Relaxed structures: Fd-3m ZnAl2O4(110) on F-43m ZnSe(110)

1 cell of ZnAl2O4(110) on 2 of ZnSe(110), with [1-10] along [001]; the film is strained by −1.0% and −1.0% in the plane and +0.7% along its normal. The learned potential PET-MAD placed the film on the substrate, for up to three pairs of terminations. DFT then relaxed up to 6 Å on each side of the interface, with the rest of the substrate held and the rest of the film rigid, and the same atoms of each slab alone.

The interface (28 Al, 56 O, 20 Se and 34 Zn atoms), relaxed in r2SCAN+rVV10:
138
Lattice="0 5.6447 0 -7.9828 0 0 0 0 53.76" pbc="T T F"
Se -3.995 4.357 6.899
Se -0.003 4.357 6.899
Zn -5.992 3.236 7.532
Zn -2 3.236 7.532
Zn -3.991 5.633 8.968
Zn 0.001 5.633 8.968
Se -5.988 1.408 9.069
Se -1.996 1.408 9.069
Se -3.991 4.252 11.024
Se 0 4.252 11.024
Zn -5.986 2.833 11.068
Zn -1.994 2.833 11.068
Zn -3.991 0 13.037
Zn 0 0 13.037
Se -5.987 1.411 13.037
Se -1.996 1.411 13.037
Zn -5.987 2.822 15.033
Zn -1.996 2.822 15.033
Se -3.991 4.234 15.033
Se 0 4.234 15.033
Zn -3.991 0 17.029
Zn 0 0 17.029
Se -5.987 1.411 17.029
Se -1.996 1.411 17.029
Zn -5.987 2.822 19.025
Zn -1.996 2.822 19.025
Se -3.991 4.234 19.025
Se 0 4.234 19.025
Zn -4.001 0.023 20.991
Se -5.999 1.428 21.045
Se -1.991 1.409 21.006
Zn -7.981 5.643 21.02
Se -3.99 4.237 22.948
Zn -2.007 2.787 23.025
Se -0.004 4.236 23.028
Zn -5.972 2.833 23.055
Zn -3.893 0.118 24.822
Zn -0.237 0.15 24.854
Se -2.063 1.624 25.113
Se -6.024 1.51 25.173
O -4.396 4.632 26.34
O -7.908 4.793 26.677
Al -6.06 4.808 26.749
Zn -3.12 4.71 27.791
Zn -5.119 1.944 27.856
O -1.932 3.239 28.024
O -6.268 3.473 27.987
O -6.234 0.381 28.077
Al -0.189 0.398 28.121
O -1.941 0.548 28.069
Al -0.191 3.438 28.066
O -0.158 1.922 29.107
Al -2.151 1.912 29.251
O -7.942 4.723 29.342
O -4.023 1.913 29.465
Al -6.069 4.73 29.466
O -4.212 4.725 29.524
O -5.983 0.35 30.839
Al -4.082 0.497 30.789
O -2.214 0.679 30.804
Zn -7.122 1.906 30.801
O -2.212 3.137 30.796
Al -4.082 3.318 30.793
O -5.984 3.461 30.828
Zn -1.172 4.73 30.87
O -3.989 1.909 32.068
O -4.203 4.727 32.067
Al -2.101 1.907 32.239
Al -6.092 4.729 32.237
O -0.211 1.905 32.408
O -7.981 4.731 32.408
O -6.197 0.333 33.673
Al -0.105 0.495 33.673
O -1.995 0.658 33.673
Zn -5.072 1.901 33.673
O -2.004 3.166 33.673
Al -0.105 3.318 33.673
O -6.187 3.47 33.673
Zn -3.121 4.735 33.673
O -0.212 1.905 34.938
O -7.98 4.731 34.939
Al -2.1 1.907 35.108
Al -6.092 4.729 35.11
O -3.99 1.908 35.279
O -4.203 4.727 35.28
O -5.996 0.344 36.544
Al -4.096 0.495 36.544
O -2.196 0.648 36.544
Zn -7.112 1.913 36.544
O -2.205 3.155 36.544
Al -4.096 3.317 36.544
O -5.986 3.48 36.544
Zn -1.081 4.724 36.545
O -3.989 1.909 37.81
O -4.203 4.727 37.809
Al -2.101 1.907 37.981
Al -6.092 4.729 37.98
O -0.211 1.905 38.151
O -7.981 4.731 38.15
O -6.197 0.333 39.415
Al -0.105 0.495 39.415
O -1.995 0.658 39.415
Zn -5.072 1.901 39.416
O -2.004 3.166 39.416
Al -0.105 3.318 39.416
O -6.187 3.47 39.416
Zn -3.121 4.735 39.416
O -0.212 1.905 40.68
O -7.98 4.731 40.681
Al -2.1 1.907 40.851
Al -6.092 4.729 40.852
O -3.99 1.908 41.021
O -4.203 4.727 41.022
Zn -1.172 4.729 42.221
O -5.992 0.362 42.26
Al -4.071 0.482 42.294
O -2.205 0.675 42.287
Zn -7.155 1.907 42.301
O -2.204 3.138 42.287
Al -4.071 3.331 42.294
O -5.992 3.452 42.261
O -3.993 1.907 43.562
Al -6.077 4.729 43.617
O -4.233 4.729 43.574
O -7.945 4.73 43.746
Al -2.151 1.909 43.865
O -0.193 1.909 44.016
Al -0.236 0.365 45.024
Zn -5.174 1.905 44.982
Al -0.236 3.452 45.028
O -6.284 0.4 45.09
O -1.983 0.56 45.09
O -1.985 3.256 45.092
O -6.279 3.414 45.098
Zn -3.164 4.732 45.556
Al -6.106 4.732 46.33
O -7.919 4.731 46.375
O -4.521 4.745 46.879

The strained slab of Fd-3m ZnAl2O4(110) alone (28 Al, 56 O and 14 Zn atoms), relaxed in r2SCAN+rVV10:
98
Lattice="0 5.6447 0 -7.9828 0 0 0 0 34.56" pbc="T T F"
O -4.529 4.741 6.952
O -7.927 4.736 7.444
Al -6.116 4.737 7.491
Zn -3.181 4.736 8.282
O -6.288 0.403 8.736
O -1.995 0.564 8.737
O -1.995 3.262 8.736
O -6.287 3.423 8.733
Al -0.249 0.368 8.793
Zn -5.183 1.913 8.841
Al -0.249 3.459 8.792
O -0.202 1.913 9.808
Al -2.16 1.913 9.96
O -7.954 4.735 10.073
Al -6.086 4.735 10.199
O -4.237 4.735 10.246
O -4.003 1.913 10.263
Al -4.078 0.488 11.531
O -2.212 0.681 11.537
Zn -7.161 1.912 11.519
O -2.211 3.143 11.536
Al -4.078 3.337 11.531
O -5.997 0.365 11.563
O -5.998 3.461 11.561
Zn -1.176 4.734 11.603
O -3.997 1.914 12.804
O -4.211 4.733 12.803
Al -2.108 1.912 12.975
Al -6.099 4.734 12.974
O -0.219 1.91 13.145
O -0.006 4.736 13.144
O -6.204 0.338 14.41
Al -0.112 0.5 14.41
O -2.003 0.663 14.409
Zn -5.08 1.907 14.41
O -2.012 3.172 14.41
Al -0.112 3.323 14.41
O -6.195 3.475 14.41
Zn -3.128 4.74 14.41
O -0.22 1.91 15.674
O -0.005 4.737 15.675
Al -2.108 1.912 15.845
Al -6.1 4.735 15.846
O -3.997 1.914 16.015
O -4.21 4.733 16.016
O -6.003 0.349 17.281
Al -4.104 0.501 17.281
O -2.204 0.653 17.281
Zn -7.12 1.918 17.281
O -2.213 3.161 17.281
Al -4.104 3.323 17.281
O -5.994 3.485 17.281
Zn -1.088 4.729 17.281
O -3.997 1.914 18.546
O -4.211 4.733 18.546
Al -2.108 1.912 18.717
Al -6.099 4.734 18.716
O -0.219 1.91 18.887
O -0.006 4.736 18.887
O -6.204 0.338 20.152
Al -0.112 0.5 20.152
O -2.003 0.663 20.152
Zn -5.08 1.907 20.152
O -2.012 3.172 20.152
Al -0.112 3.323 20.152
O -6.195 3.475 20.152
Zn -3.128 4.74 20.152
O -0.22 1.91 21.417
O -0.005 4.737 21.417
Al -2.108 1.912 21.587
Al -6.1 4.735 21.588
O -3.997 1.914 21.758
O -4.21 4.733 21.758
O -6 0.367 22.996
Al -4.079 0.487 23.03
O -2.213 0.681 23.023
Zn -7.162 1.913 23.038
O -2.211 3.143 23.024
Al -4.078 3.337 23.03
O -6 3.457 22.997
Zn -1.18 4.735 22.957
O -4.001 1.912 24.299
O -4.241 4.735 24.31
Al -6.085 4.734 24.354
O -7.953 4.735 24.482
Al -2.159 1.914 24.601
O -0.2 1.915 24.753
Zn -5.182 1.911 25.718
O -6.292 0.405 25.827
Al -0.244 0.37 25.761
O -1.991 0.566 25.826
O -1.992 3.262 25.829
O -6.287 3.419 25.834
Al -0.244 3.458 25.764
Zn -3.172 4.737 26.292
O -7.926 4.737 27.111
Al -6.114 4.738 27.066
O -4.529 4.751 27.616
